Relaxed crystal structures

Pb4SCl6 (Imm2), relaxed in r2SCAN+rVV10:
{"group": "Imm2", "cell": {"a": 4.208, "b": 14.92, "c": 9.291}, "sites": [["Pb", "2a", 0, 0, 0], ["Pb", "2b", 0, 0.5, 0.0218], ["Pb", "4d", 0, 0.2437, 0.7664], ["S", "2a", 0, 0, 0.7088], ["Cl", "4d", 0, 0.1214, 0.2904], ["Cl", "4d", 0, 0.3094, 0.0696], ["Cl", "4d", 0, 0.3626, 0.4657]]}

PbICl3 (C2/m), relaxed in r2SCAN+rVV10:
{"group": "C2/m", "cell": {"a": 18.816, "b": 4.292, "c": 7.998, "beta": 102.72}, "sites": [["Pb", "4i", 0.305, 0, 0.2452], ["Cl", "4i", 0.7074, 0, 0.1206], ["Cl", "4i", 0.9073, 0, 0.1679], ["Cl", "4i", 0.8206, 0, 0.5457], ["I", "4i", 0.9553, 0, 0.6983]]}

PbBrCl3 (C2/m), relaxed in r2SCAN+rVV10:
{"group": "C2/m", "cell": {"a": 16.65, "b": 4.214, "c": 8.221, "beta": 95.04}, "sites": [["Pb", "4i", 0.3015, 0, 0.2411], ["Cl", "4i", 0.6988, 0, 0.1275], ["Cl", "4i", 0.9202, 0, 0.1267], ["Cl", "4i", 0.8328, 0, 0.5215], ["Br", "4i", 0.9623, 0, 0.6993]]}

PbBr2Cl2 (C2/m), relaxed in r2SCAN+rVV10:
{"group": "C2/m", "cell": {"a": 17.304, "b": 4.181, "c": 8.418, "beta": 94.22}, "sites": [["Pb", "4i", 0.2889, 0, 0.2611], ["Cl", "4i", 0.6978, 0, 0.1274], ["Br", "4i", 0.919, 0, 0.1228], ["Cl", "4i", 0.8321, 0, 0.5167], ["Br", "4i", 0.968, 0, 0.7011]]}

Pb3Br4Cl10 (C2/m), relaxed in r2SCAN+rVV10:
{"group": "C2/m", "cell": {"a": 30.929, "b": 4.013, "c": 8.321, "beta": 101.28}, "sites": [["Pb", "4i", 0.2809, 0, 0.7952], ["Pb", "2d", 0, 0.5, 0.5], ["Cl", "4i", 0.7212, 0, 0.8419], ["Cl", "4i", 0.8467, 0, 0.9806], ["Cl", "4i", 0.796, 0, 0.5276], ["Cl", "4i", 0.9768, 0, 0.7444], ["Cl", "4i", 0.9312, 0, 0.324], ["Br", "4i", 0.9097, 0, 0.8623], ["Br", "4i", 0.8663, 0, 0.4286]]}

PbBrCl3 (P21/m), relaxed in r2SCAN+rVV10:
{"group": "P2_1/m", "cell": {"a": 9.057, "b": 4.221, "c": 8.065, "beta": 95.44}, "sites": [["Pb", "2e", 0.3109, 0.25, 0.0941], ["Cl", "2e", 0.85, 0.25, 0.0971], ["Cl", "2e", 0.8492, 0.25, 0.6955], ["Cl", "2e", 0.4733, 0.25, 0.8157], ["Br", "2e", 0.8349, 0.25, 0.4103]]}

SrBrCl3 (P21/m), no spin, relaxed in r2SCAN+rVV10:
{"group": "P2_1/m", "cell": {"a": 9.194, "b": 4.208, "c": 7.917, "beta": 94.26}, "sites": [["Sr", "2e", 0.3128, 0.25, 0.1083], ["Cl", "2e", 0.8494, 0.25, 0.0995], ["Cl", "2e", 0.8493, 0.25, 0.7056], ["Cl", "2e", 0.4791, 0.25, 0.8094], ["Br", "2e", 0.8358, 0.25, 0.4038]]}

PbBrCl3 (C2/m), relaxed in r2SCAN:
{"group": "C2/m", "cell": {"a": 17.047, "b": 4.304, "c": 8.242, "beta": 96.61}, "sites": [["Pb", "4i", 0.3015, 0, 0.2413], ["Cl", "4i", 0.7022, 0, 0.1251], ["Cl", "4i", 0.9188, 0, 0.1378], ["Cl", "4i", 0.8302, 0, 0.5266], ["Br", "4i", 0.9601, 0, 0.6977]]}

PbBrCl3 (P-1), relaxed in r2SCAN+rVV10:
{"group": "P-1", "cell": {"a": 8.21, "b": 4.198, "c": 8.212, "alpha": 95.88, "beta": 96.54, "gamma": 89.31}, "sites": [["Pb", "2i", 0.2423, 0.7456, 0.1109], ["Cl", "2i", 0.1258, 0.2141, 0.8987], ["Cl", "2i", 0.1254, 0.3021, 0.3498], ["Cl", "2i", 0.5227, 0.2642, 0.1713], ["Br", "2i", 0.6987, 0.481, 0.426]]}

PbBrCl3 (P21/c), relaxed in r2SCAN+rVV10:
{"group": "P2_1/c", "cell": {"a": 8.184, "b": 4.201, "c": 16.505, "beta": 96.79}, "sites": [["Pb", "4e", 0.2417, 0.8299, 0.3064], ["Cl", "4e", 0.1261, 0.347, 0.2005], ["Cl", "4e", 0.1268, 0.3394, 0.4241], ["Cl", "4e", 0.524, 0.3363, 0.3348], ["Br", "4e", 0.6983, 0.4948, 0.4621]]}

PbBrCl3 (P21/m), relaxed in r2SCAN+rVV10:
{"group": "P2_1/m", "cell": {"a": 4.91, "b": 5.286, "c": 11.176, "beta": 102.57}, "sites": [["Pb", "2e", 0.3267, 0.25, 0.1539], ["Cl", "2e", 0.7231, 0.25, -0.0167], ["Cl", "2e", 0.8718, 0.25, 0.2963], ["Cl", "2e", 0.6297, 0.25, 0.6923], ["Br", "2e", 0.7517, 0.25, 0.5059]]}
